Relaxed structures from a DFT study of Rh on Si's site in Si (Fd-3m)

They can include metastable forms and reference structures, such as a clean host or a free molecule. Learned potentials proposed many of the starting structures, and made any amorphous part.

A periodic cell (RhSi255, charge -1, net moment 2 μB), relaxed in HSE06:
256
Lattice="-10.8781 10.8781 10.8781 10.8781 -10.8781 10.8781 10.8781 10.8781 -10.8781" pbc="T T T"
Si 9.519 9.52 -9.52
Si 10.884 8.164 -8.159
Si 9.527 6.807 -6.799
Si 10.881 5.441 -5.438
Si 8.158 8.159 -5.44
Si 9.52 4.08 -4.078
Si 14.957 4.089 -4.069
Si 6.797 6.798 -4.08
Si 12.238 6.8 -4.077
Si 9.516 9.518 -4.08
Si 6.79 12.237 -4.089
Si 4.079 14.957 -4.078
Si 10.881 2.721 -2.717
Si 16.321 2.723 -2.719
Si 8.159 5.44 -2.718
Si 13.599 5.455 -2.703
Si 5.439 8.158 -2.719
Si 10.879 8.16 -2.719
Si 2.718 10.876 -2.719
Si 8.146 10.879 -2.732
Si 5.438 13.597 -2.72
Si 2.718 16.304 -2.707
Si 9.527 1.359 -1.351
Si 14.959 1.362 -1.36
Si 6.798 4.079 -1.36
Si 12.238 4.082 -1.358
Si 4.077 6.793 -1.365
Si 9.519 6.8 -1.359
Si 6.8 9.517 -1.36
Si 12.228 9.521 -1.356
Si 4.08 12.236 -1.359
Si 9.502 12.236 -1.377
Si 1.36 14.948 -1.351
Si 10.884 -0.001 0.006
Si 16.318 0 -0.001
Si 2.718 2.72 -0.004
Si 8.159 2.719 0.001
Si 13.6 2.722 0.001
Si 5.439 5.44 0
Si 10.879 5.44 0.002
Si 2.719 8.156 -0.002
Si 8.164 8.163 0.004
Si -0.003 10.875 0.001
Si 5.441 10.878 0.001
Si 2.72 13.591 0.006
Si 0.001 16.317 0.001
Si 4.08 -1.361 1.359
Si 9.519 -1.362 1.361
Si 14.957 -1.361 1.36
Si 1.356 1.363 1.358
Si 6.797 1.358 1.359
Si 12.241 1.361 1.363
Si 17.677 1.362 1.358
Si 4.077 4.078 1.358
Si 9.517 4.079 1.36
Si 14.954 4.086 1.363
Si 1.357 6.798 1.358
Si 6.8 6.799 1.359
Si 12.229 6.805 1.363
Si 4.08 9.518 1.359
Si 9.531 9.519 1.36
Si 1.358 12.234 1.363
Si 6.803 12.237 1.362
Si -1.359 14.959 1.36
Si 4.081 14.956 1.361
Si 1.362 17.678 1.359
Si 2.718 0.001 2.718
Si 8.158 -0.002 2.72
Si 13.596 -0.002 2.721
Si 19.036 0.001 2.718
Si -0.006 2.725 2.718
Si 5.433 2.713 2.719
Si 10.878 2.721 2.721
Si 16.316 2.722 2.717
Si 2.718 5.439 2.718
Si 8.146 5.426 2.721
Si 13.595 5.447 2.722
Si 10.864 8.141 2.733
Si -0.003 8.159 2.717
Si 5.441 8.16 2.72
Si 2.721 10.879 2.721
Si 8.167 10.876 2.718
Si -0.001 13.597 2.721
Si 5.443 13.598 2.721
Si -2.707 16.329 2.721
Si 2.721 16.317 2.72
Si 12.274 9.469 4.043
Si 4.081 -4.08 4.081
Si 1.362 -1.357 4.081
Si 6.799 -1.362 4.081
Si 12.234 -1.362 4.082
Si 17.675 -1.361 4.077
Si -1.361 1.36 4.079
Si 4.076 1.356 4.081
Si 9.518 1.359 4.08
Si 14.954 1.361 4.076
Si 1.359 4.079 4.079
Si 6.79 4.07 4.079
Si 12.237 4.083 4.08
Si -1.362 6.8 4.079
Si 4.08 6.8 4.077
Si 9.502 6.782 4.078
Si -4.084 9.521 4.088
Si 1.358 9.521 4.076
Si 6.803 9.52 4.078
Si -1.363 12.238 4.08
Si 4.081 12.241 4.083
Si -4.063 14.973 4.078
Si 1.36 14.957 4.08
Si 5.443 -5.439 5.443
Si 2.722 -2.719 5.442
Si 8.158 -2.724 5.443
Si 13.596 -2.724 5.439
Si 0 0.001 5.44
Si 5.438 -0.003 5.441
Si 10.873 -0.002 5.444
Si 16.311 -0.001 5.433
Si -2.722 2.721 5.436
Si 2.718 2.719 5.44
Si 8.157 2.716 5.44
Si 13.596 2.721 5.439
Si -0.002 5.441 5.436
Si 5.438 5.439 5.438
Si 10.875 5.438 5.442
Si -2.72 8.16 5.438
Si 2.72 8.164 5.433
Si 8.16 8.156 5.439
Si -0.001 10.879 5.439
Si 5.443 10.879 5.44
Si -2.719 13.6 5.442
Si 2.721 13.603 5.445
Si -5.437 16.314 5.439
Si 13.584 8.141 5.453
Si -5.421 10.89 5.453
Si 6.794 -4.075 6.809
Si 12.234 -4.087 6.796
Si 4.076 -1.357 6.805
Si 9.509 -1.36 6.808
Si 14.955 -1.362 6.798
Si 1.359 1.36 6.802
Si 6.797 1.359 6.801
Si 12.237 1.359 6.799
Si -1.361 4.08 6.796
Si 4.079 4.081 6.798
Si 9.517 4.077 6.8
Si -4.081 6.8 6.798
Si 1.36 6.807 6.79
Si 6.798 6.799 6.799
Si 12.239 6.782 6.815
Si -1.359 9.518 6.801
Si 4.081 9.52 6.798
Si 9.531 9.519 6.786
Si -4.062 12.236 6.815
Si 1.36 12.238 6.799
Si 6.805 12.241 6.797
Si 13.6 -5.449 8.15
Si 2.718 5.451 8.146
Si 8.159 -5.44 8.158
Si 5.432 -2.713 8.174
Si 10.874 -2.724 8.159
Si 2.717 0.002 8.166
Si 8.143 -0.002 8.174
Si -0.004 2.722 8.157
Si 5.437 2.718 8.158
Si 10.877 2.716 8.16
Si -2.721 5.44 8.158
Si 8.157 5.438 8.16
Si -5.444 8.163 8.153
Si 0 8.159 8.158
Si 5.439 8.158 8.16
Si 10.878 8.156 8.157
Si -2.707 10.879 8.171
Si 2.721 10.879 8.159
Si 8.165 10.876 8.151
Si -5.437 13.597 8.157
Si 6.793 -6.788 9.523
Si 12.234 -6.801 9.511
Si 9.508 -4.075 9.523
Si 4.064 -4.048 9.55
Si 12.235 -1.362 9.518
Si 6.769 -1.345 9.548
Si 4.076 1.369 9.522
Si 9.516 1.359 9.52
Si -4.079 4.079 9.519
Si 1.361 4.095 9.502
Si 6.798 4.078 9.519
Si -6.798 6.799 9.517
Si -1.36 6.798 9.52
Si 4.08 6.797 9.519
Si 9.518 6.799 9.518
Si -4.08 9.517 9.517
Si 1.361 9.517 9.52
Si 6.802 9.52 9.515
Si -6.801 12.237 9.513
Si 8.157 -8.155 10.874
Si 5.432 -5.423 10.885
Si 10.874 -5.439 10.874
Si 2.711 -2.669 10.928
Si 8.143 -2.713 10.885
Si -0.014 0.012 10.86
Si 5.392 0.009 10.924
Si -2.718 2.719 10.876
Si 2.707 2.732 10.86
Si 8.158 2.718 10.88
Si -5.439 5.44 10.878
Si 0 5.436 10.876
Si 5.434 5.433 10.883
Si -8.159 8.16 10.875
Si -2.721 8.158 10.878
Si 2.719 8.155 10.88
Si 8.157 8.158 10.878
Si -5.44 10.878 10.875
Si 9.508 -6.789 12.238
Si 9.512 -1.357 12.241
Si 1.401 1.317 12.186
Si 6.795 1.369 12.24
Si -1.344 4.062 12.239
Si 4.078 4.065 12.238
Si -4.075 6.793 12.24
Si 1.36 6.793 12.24
Si 6.798 6.797 12.237
Si 6.767 -4.048 12.253
Si 3.963 -1.238 12.353
Si 8.142 -5.423 13.596
Si 5.389 -2.669 13.606
Si 8.151 0.002 13.6
Si 0.037 2.681 13.573
Si 5.457 2.732 13.61
Si -2.711 5.429 13.595
Si 2.721 5.429 13.596
Si -5.437 8.156 13.597
Si -0.001 8.154 13.599
Si 5.437 8.155 13.598
Rh 2.642 0.074 13.675
Si 4.131 1.317 14.916
Si -1.336 1.35 14.949
Si 1.369 4.054 14.948
Si 6.796 -6.796 14.957
Si 4.075 -4.073 14.966
Si -4.073 4.077 14.961
Si -1.358 6.791 14.961
Si 4.077 6.793 14.956
Si 5.436 -5.438 16.316
Si 0.032 -0.025 16.284
Si -2.705 2.71 16.308
Si 2.744 2.681 16.28
Si 0.009 5.423 16.308
Si 4.078 -1.359 17.664
Si 1.368 1.35 17.653
Si -1.357 4.076 17.674
Si 4.077 4.063 17.661
Si 2.721 -0.002 19.028
Si 0.009 2.71 19.022
Si 1.36 -1.358 20.392
Si -1.358 1.363 20.39
Si -0.001 0.001 21.752

A periodic cell (RhSi255, charge -1), relaxed in HSE06:
256
Lattice="-10.8781 10.8781 10.8781 10.8781 -10.8781 10.8781 10.8781 10.8781 -10.8781" pbc="T T T"
Si 9.522 9.52 -9.517
Si 8.159 10.878 -8.158
Si 6.798 9.518 -6.798
Si 12.236 9.511 -6.798
Si 6.799 14.952 -6.799
Si 8.156 8.154 -5.438
Si 13.599 8.153 -5.438
Si 5.44 10.878 -5.437
Si 5.444 16.304 -5.434
Si 14.959 4.091 -4.068
Si 6.794 6.789 -4.083
Si 12.234 6.797 -4.077
Si 4.085 9.516 -4.073
Si 9.519 9.515 -4.079
Si 6.804 12.235 -4.078
Si 4.08 14.947 -4.07
Si 8.16 5.44 -2.718
Si 13.598 5.458 -2.7
Si 5.45 8.156 -2.713
Si 10.885 8.164 -2.716
Si 2.722 10.874 -2.714
Si 8.169 10.881 -2.717
Si 5.444 13.591 -2.715
Si 2.722 16.262 -2.664
Si 6.794 4.076 -1.369
Si 12.234 4.081 -1.361
Si 4.081 6.787 -1.371
Si 9.527 6.8 -1.358
Si 1.357 9.516 -1.356
Si 6.821 9.515 -1.35
Si 4.086 12.23 -1.352
Si 1.356 14.919 -1.322
Si 4.08 17.668 -1.349
Si 0.002 0.003 0.001
Si 5.436 0.002 0.001
Si 16.317 0.001 -0.001
Si 2.721 2.725 -0.001
Si 8.156 2.721 -0.004
Si 13.6 2.721 -0.005
Si 5.45 5.445 -0.002
Si 10.885 5.443 0.006
Si 2.722 8.153 -0.006
Si 8.203 8.178 0.019
Si 5.454 10.874 0.004
Si 2.724 13.574 0.024
Si -0.003 16.309 0.01
Si 2.718 19.033 0.005
Si 4.078 -1.36 1.361
Si 9.522 -1.358 1.362
Si 14.956 -1.358 1.36
Si 1.358 1.367 1.36
Si 6.798 1.36 1.359
Si 12.236 1.36 1.353
Si 17.677 1.361 1.359
Si 4.085 4.086 1.358
Si 9.519 4.08 1.356
Si 14.953 4.082 1.361
Si 1.357 6.802 1.358
Si 6.821 6.808 1.356
Si 12.237 6.806 1.371
Si 4.086 9.515 1.357
Si 9.588 9.538 1.38
Si 1.355 12.226 1.371
Si 6.818 12.234 1.364
Si 4.086 14.95 1.368
Si 1.36 17.671 1.364
Si 5.44 -2.721 2.72
Si 10.88 -2.719 2.723
Si 16.314 -2.719 2.722
Si 2.715 0 2.72
Si 8.159 0 2.72
Si 13.593 0 2.72
Si -0.006 2.728 2.718
Si 5.439 2.721 2.719
Si 10.88 2.719 2.717
Si 16.314 2.719 2.718
Si 2.722 5.445 2.716
Si 8.168 5.44 2.723
Si 13.598 5.44 2.727
Si -0.008 8.163 2.715
Si 5.454 8.163 2.716
Si 2.725 10.878 2.72
Si 8.192 10.878 2.72
Si -0.008 13.593 2.725
Si 5.454 13.594 2.724
Si 2.722 16.312 2.724
Si -0.006 19.028 2.722
Si 10.933 8.172 2.769
Si 9.519 -4.08 4.083
Si 6.798 -1.36 4.08
Si 12.236 -1.36 4.087
Si -1.357 1.358 4.078
Si 4.078 1.36 4.078
Si 9.522 1.359 4.078
Si 14.956 1.358 4.08
Si 1.36 4.085 4.075
Si 6.803 4.08 4.076
Si 12.238 4.076 4.082
Si -1.369 6.804 4.075
Si 4.086 6.807 4.071
Si 9.532 6.802 4.083
Si 14.96 6.786 4.1
Si 1.355 9.53 4.068
Si 6.818 9.522 4.076
Si -1.377 12.235 4.077
Si 4.086 12.241 4.083
Si 1.357 14.954 4.082
Si -1.373 17.665 4.078
Si 8.156 -2.721 5.444
Si 13.599 -2.72 5.445
Si 0.001 -0.003 5.438
Si 5.436 -0.002 5.439
Si 10.872 -0.002 5.448
Si -2.719 2.717 5.434
Si 2.718 2.723 5.435
Si 8.16 2.715 5.437
Si 13.596 2.715 5.443
Si -0.003 5.447 5.429
Si 5.443 5.444 5.432
Si 10.876 5.426 5.45
Si -2.729 8.162 5.436
Si 2.724 8.183 5.415
Si 8.168 8.157 5.441
Si -0.008 10.883 5.435
Si 5.454 10.882 5.435
Si -2.746 13.59 5.432
Si 2.722 13.604 5.445
Si -0.006 16.312 5.441
Si 13.611 8.028 5.57
Si 6.794 -4.076 6.809
Si 12.234 -4.081 6.801
Si 4.075 -1.359 6.801
Si 9.506 -1.359 6.811
Si 1.36 1.362 6.796
Si 6.8 1.359 6.793
Si 12.238 1.355 6.805
Si -1.363 4.083 6.789
Si 4.08 4.089 6.788
Si 9.515 4.069 6.803
Si -4.08 6.796 6.802
Si 1.357 6.837 6.761
Si 6.802 6.801 6.797
Si -6.796 9.498 6.812
Si -1.369 9.523 6.794
Si 4.086 9.527 6.791
Si 9.532 9.515 6.797
Si -4.123 12.221 6.767
Si 1.357 12.24 6.796
Si 6.821 12.242 6.79
Si -1.375 14.95 6.792
Si 12.225 6.715 6.883
Si 13.598 -5.458 8.14
Si -0.002 2.73 8.146
Si 5.445 2.724 8.145
Si 2.722 5.495 8.103
Si -2.743 10.881 8.141
Si -5.448 13.592 8.146
Si 8.16 -5.44 8.157
Si 5.43 -2.714 8.171
Si 10.872 -2.721 8.164
Si 2.72 0.007 8.16
Si 8.136 -0.003 8.176
Si 10.875 2.71 8.167
Si -2.718 5.44 8.158
Si 8.16 5.438 8.16
Si 10.876 8.148 8.172
Si -5.434 8.154 8.173
Si -0.003 8.169 8.151
Si 5.443 8.166 8.154
Si -8.158 10.871 8.158
Si 2.722 10.882 8.153
Si 8.168 10.875 8.158
Si -0.006 13.599 8.154
Si 5.45 13.6 8.153
Si 1.347 4.164 9.434
Si 9.519 -9.515 9.518
Si 6.794 -6.789 9.522
Si 12.234 -6.797 9.517
Si 9.503 -4.072 9.526
Si 1.359 -1.349 9.525
Si 6.756 -1.342 9.55
Si -1.345 1.363 9.523
Si 4.082 1.381 9.505
Si 9.509 1.355 9.523
Si -4.075 4.077 9.52
Si 6.798 4.082 9.516
Si -1.363 6.809 9.515
Si 4.08 6.81 9.509
Si 9.515 6.795 9.529
Si -9.518 9.516 9.522
Si -4.079 9.519 9.524
Si 1.36 9.523 9.513
Si 6.803 9.522 9.518
Si -6.803 12.237 9.516
Si -1.373 12.237 9.506
Si 4.085 12.24 9.512
Si 4.064 -4.042 9.556
Si 2.734 2.852 10.746
Si 8.156 -8.154 10.877
Si 5.43 -5.426 10.884
Si 10.872 -5.434 10.877
Si 2.712 -2.66 10.938
Si 8.132 -2.712 10.886
Si 0.056 0.048 10.892
Si 5.369 0.006 10.927
Si 10.871 -0.005 10.883
Si -2.71 2.721 10.877
Si 8.15 2.717 10.881
Si -5.434 5.435 10.885
Si -0.002 5.452 10.868
Si 5.445 5.453 10.874
Si -2.719 8.164 10.881
Si 2.718 8.163 10.875
Si 8.16 8.161 10.883
Si -0.006 10.88 10.87
Si 1.511 1.486 12.111
Si 9.505 -6.786 12.239
Si 9.501 -1.357 12.241
Si 6.776 1.365 12.233
Si -1.345 4.075 12.235
Si 4.082 4.093 12.217
Si 9.509 4.075 12.243
Si -4.074 6.797 12.241
Si 1.36 6.802 12.236
Si 6.8 6.805 12.239
Si 6.755 -4.047 12.256
Si 3.934 -1.206 12.389
Si 0.057 2.705 13.55
Si 8.135 -5.421 13.595
Si 5.368 -2.669 13.603
Rh 2.413 0 13.598
Si 8.133 0 13.598
Si 5.369 2.67 13.593
Si -2.709 5.437 13.595
Si 2.72 5.438 13.591
Si 8.136 5.422 13.601
Si 3.933 1.208 14.805
Si -1.29 1.34 14.938
Si 6.756 4.048 14.94
Si 1.36 4.073 14.947
Si 6.776 -1.365 14.963
Si -4.058 4.07 14.961
Si -6.793 6.792 14.96
Si 4.075 6.797 14.957
Si 1.507 -1.486 15.085
Si 0.054 -0.049 16.305
Si 5.368 -0.006 16.267
Si -2.675 2.701 16.299
Si 2.712 2.66 16.258
Si -5.428 5.433 16.32
Si 0.007 5.435 16.312
Si 5.43 5.426 16.312
Si 4.064 4.042 17.64
Si 1.359 1.348 17.67
Si -1.352 4.078 17.676
Si 0.007 2.714 19.033

A periodic cell (RhSi255, charge +1), relaxed in DD-r2SCAN (8.5% exact exchange):
256
Lattice="-10.8755 10.8755 10.8755 10.8755 -10.8755 10.8755 10.8755 10.8755 -10.8755" pbc="T T T"
Si 9.515 9.516 -9.515
Si 8.156 10.876 -8.156
Si 6.797 9.517 -6.797
Si 12.233 9.515 -6.798
Si 8.154 8.155 -5.439
Si 5.44 10.875 -5.435
Si 9.514 4.078 -4.079
Si 14.954 4.083 -4.074
Si 6.796 6.796 -4.079
Si 12.234 6.797 -4.08
Si 4.078 9.517 -4.078
Si 9.515 9.515 -4.08
Si 6.801 12.236 -4.074
Si 4.078 14.952 -4.077
Si 16.311 2.72 -2.716
Si 8.154 5.436 -2.72
Si 13.589 5.443 -2.713
Si 5.436 8.155 -2.721
Si 10.871 8.153 -2.724
Si 2.718 10.876 -2.719
Si 8.161 10.871 -2.713
Si 5.439 13.593 -2.716
Si 2.723 16.319 -2.724
Si 4.077 1.359 -1.356
Si 14.953 1.359 -1.359
Si 1.358 4.079 -1.357
Si 6.796 4.078 -1.36
Si 12.234 4.076 -1.36
Si 4.079 6.793 -1.363
Si 9.515 6.796 -1.36
Si 1.36 9.516 -1.359
Si 6.795 9.515 -1.36
Si 12.234 9.515 -1.369
Si 4.077 12.235 -1.359
Si -0.001 0.001 0.002
Si 5.438 -0.001 0.002
Si 16.316 0.001 -0.003
Si 2.718 2.72 0.002
Si 8.154 2.717 -0.001
Si 13.593 2.717 -0.001
Si -0.002 5.44 0.002
Si 5.436 5.436 -0.001
Si 10.871 5.433 -0.004
Si 16.31 5.438 0.003
Si 2.717 8.154 -0.003
Si 8.151 8.153 -0.004
Si 13.574 8.164 0.008
Si 0.001 10.876 0
Si 5.435 10.875 0
Si 10.882 10.856 0.008
Si 2.719 13.597 -0.003
Si 8.157 13.591 0.003
Si 0.001 16.316 -0.001
Si 4.079 -1.361 1.36
Si 9.515 -1.359 1.36
Si 14.955 -1.359 1.358
Si 1.357 1.361 1.36
Si 6.797 1.359 1.36
Si 12.233 1.359 1.358
Si 17.672 1.359 1.36
Si 4.078 4.079 1.36
Si 9.515 4.076 1.359
Si 14.953 4.075 1.36
Si 1.36 6.797 1.36
Si 6.794 6.797 1.359
Si 12.234 6.787 1.359
Si -1.356 9.516 1.36
Si 4.077 9.515 1.358
Si 9.506 9.515 1.359
Si 1.359 12.237 1.358
Si 6.793 12.235 1.36
Si -1.358 14.955 1.359
Si 4.077 14.954 1.36
Si 1.359 17.673 1.36
Si 5.44 -2.722 2.72
Si 10.874 -2.717 2.72
Si 16.313 -2.717 2.718
Si 2.718 0 2.719
Si 8.156 0 2.719
Si 13.594 0 2.719
Si -0.003 2.722 2.72
Si 5.44 2.722 2.718
Si 10.874 2.717 2.718
Si 16.313 2.717 2.72
Si -2.725 5.443 2.724
Si 2.718 5.438 2.719
Si 8.161 5.443 2.714
Si 13.594 5.432 2.719
Si 0.001 8.156 2.72
Si 5.435 8.156 2.718
Si 10.882 8.164 2.7
Si -2.714 10.876 2.719
Si 2.718 10.876 2.719
Si 8.151 10.876 2.719
Si 0.001 13.595 2.718
Si 5.435 13.595 2.72
Si 2.718 16.313 2.719
Si -0.003 19.029 2.718
Si 4.078 -4.079 4.078
Si 9.515 -4.076 4.079
Si 14.953 -4.075 4.078
Si 6.797 -1.359 4.078
Si 12.233 -1.359 4.08
Si -1.36 1.359 4.078
Si 4.079 1.361 4.078
Si 9.515 1.359 4.078
Si 14.955 1.359 4.08
Si -4.078 4.076 4.079
Si 1.359 4.079 4.078
Si 6.801 4.083 4.079
Si 12.235 4.075 4.078
Si -1.358 6.797 4.079
Si 4.077 6.797 4.078
Si 9.522 6.804 4.083
Si 14.954 6.787 4.079
Si -4.069 9.515 4.079
Si 1.359 9.515 4.08
Si 6.793 9.516 4.078
Si -1.356 12.235 4.078
Si 4.077 12.237 4.08
Si 9.506 12.236 4.079
Si -4.085 14.948 4.083
Si 1.36 14.954 4.078
Si -1.364 17.669 4.079
Si 5.436 -5.436 5.439
Si 10.871 -5.433 5.442
Si 2.718 -2.72 5.436
Si 8.154 -2.717 5.44
Si 13.593 -2.717 5.439
Si -0.001 -0.001 5.436
Si 5.438 0.001 5.436
Si 10.872 0.001 5.441
Si -2.717 2.717 5.439
Si 2.719 2.72 5.436
Si 8.158 2.72 5.436
Si 13.595 2.717 5.439
Si -5.435 5.433 5.442
Si 0.001 5.436 5.439
Si 5.439 5.44 5.436
Si 10.878 5.438 5.435
Si -2.715 8.153 5.442
Si 2.719 8.154 5.441
Si 8.157 8.16 5.435
Si 0.001 10.875 5.439
Si 5.435 10.876 5.439
Si -2.72 13.591 5.435
Si 2.717 13.597 5.441
Si -0.002 16.311 5.436
Si 9.515 -6.796 6.798
Si 6.796 -4.078 6.799
Si 12.234 -4.076 6.798
Si 4.077 -1.359 6.794
Si 9.511 -1.36 6.802
Si 1.359 1.359 6.794
Si 6.797 1.36 6.795
Si 12.235 1.359 6.798
Si -1.359 4.078 6.799
Si 4.078 4.079 6.795
Si 9.516 4.08 6.797
Si -4.078 6.796 6.798
Si 1.358 6.793 6.802
Si 6.798 6.798 6.797
Si 12.23 6.804 6.791
Si -6.797 9.515 6.807
Si -1.358 9.515 6.798
Si 4.077 9.516 6.798
Si 9.522 9.512 6.791
Si -4.085 12.24 6.791
Si 1.36 12.235 6.798
Si 6.794 12.236 6.798
Si -6.793 14.948 6.791
Si 10.871 -8.153 8.162
Si 8.154 -5.436 8.159
Si 13.589 -5.443 8.152
Si 5.434 -2.716 8.157
Si 10.873 -2.717 8.159
Si 2.718 0 8.152
Si 8.151 0.005 8.162
Si 0.003 2.716 8.157
Si 5.441 2.723 8.152
Si 10.877 2.72 8.155
Si -2.718 5.436 8.159
Si 2.723 5.433 8.162
Si 8.158 5.44 8.155
Si -5.435 8.153 8.162
Si 0.001 8.155 8.159
Si 5.439 8.158 8.155
Si 10.878 8.16 8.156
Si -8.157 10.876 8.162
Si -2.725 10.871 8.152
Si 2.718 10.876 8.157
Si 8.161 10.88 8.152
Si -5.441 13.591 8.156
Si -0.002 13.593 8.155
Si 9.515 -9.515 9.518
Si 6.796 -6.796 9.517
Si 4.082 -4.072 9.523
Si 9.514 -4.078 9.517
Si 6.79 -1.364 9.523
Si -1.354 1.364 9.523
Si 4.079 1.36 9.507
Si 9.518 1.36 9.516
Si -4.078 4.078 9.517
Si 1.354 4.072 9.523
Si 6.798 4.079 9.515
Si 12.234 4.083 9.512
Si -6.797 6.797 9.518
Si -1.359 6.796 9.517
Si 4.078 6.799 9.516
Si 9.516 6.798 9.515
Si -9.516 9.516 9.52
Si -4.078 9.516 9.518
Si 1.359 9.517 9.516
Si 6.801 9.515 9.512
Si -1.364 12.236 9.512
Si 8.154 -8.155 10.877
Si 8.156 -2.716 10.879
Si 5.43 0.02 10.883
Si 2.738 2.712 10.883
Si 8.161 2.723 10.872
Si -5.437 5.436 10.877
Si 0.003 5.437 10.879
Si 5.441 5.443 10.872
Si -8.156 8.156 10.878
Si -2.717 8.155 10.877
Si 2.719 8.158 10.875
Si 8.158 8.158 10.874
Si -0.003 10.875 10.873
Si 9.511 -6.793 12.234
Si 6.79 -4.072 12.231
Si 6.806 1.36 12.234
Si -1.354 4.072 12.231
Si 4.079 4.088 12.234
Si -4.075 6.793 12.234
Si 1.359 6.801 12.236
Si 6.797 6.799 12.235
Si 4.06 -1.342 12.253
Si 1.376 1.342 12.253
Si 5.43 -2.712 13.614
Rh 2.718 0 13.595
Si 0.007 2.712 13.614
Si 5.43 2.712 13.575
Si -2.714 5.433 13.599
Si 2.718 5.443 13.595
Si 8.151 5.433 13.59
Si 1.377 -1.342 14.936
Si 4.06 1.342 14.937
Si -4.081 4.079 14.955
Si 1.358 4.088 14.955
Si 2.738 -2.711 16.306
Si 0.007 0.02 16.306
Si 5.43 -0.02 16.306
Si -2.724 2.723 16.317
Si 2.699 2.712 16.306
Si 5.434 5.437 16.31
Si 1.358 1.36 17.683
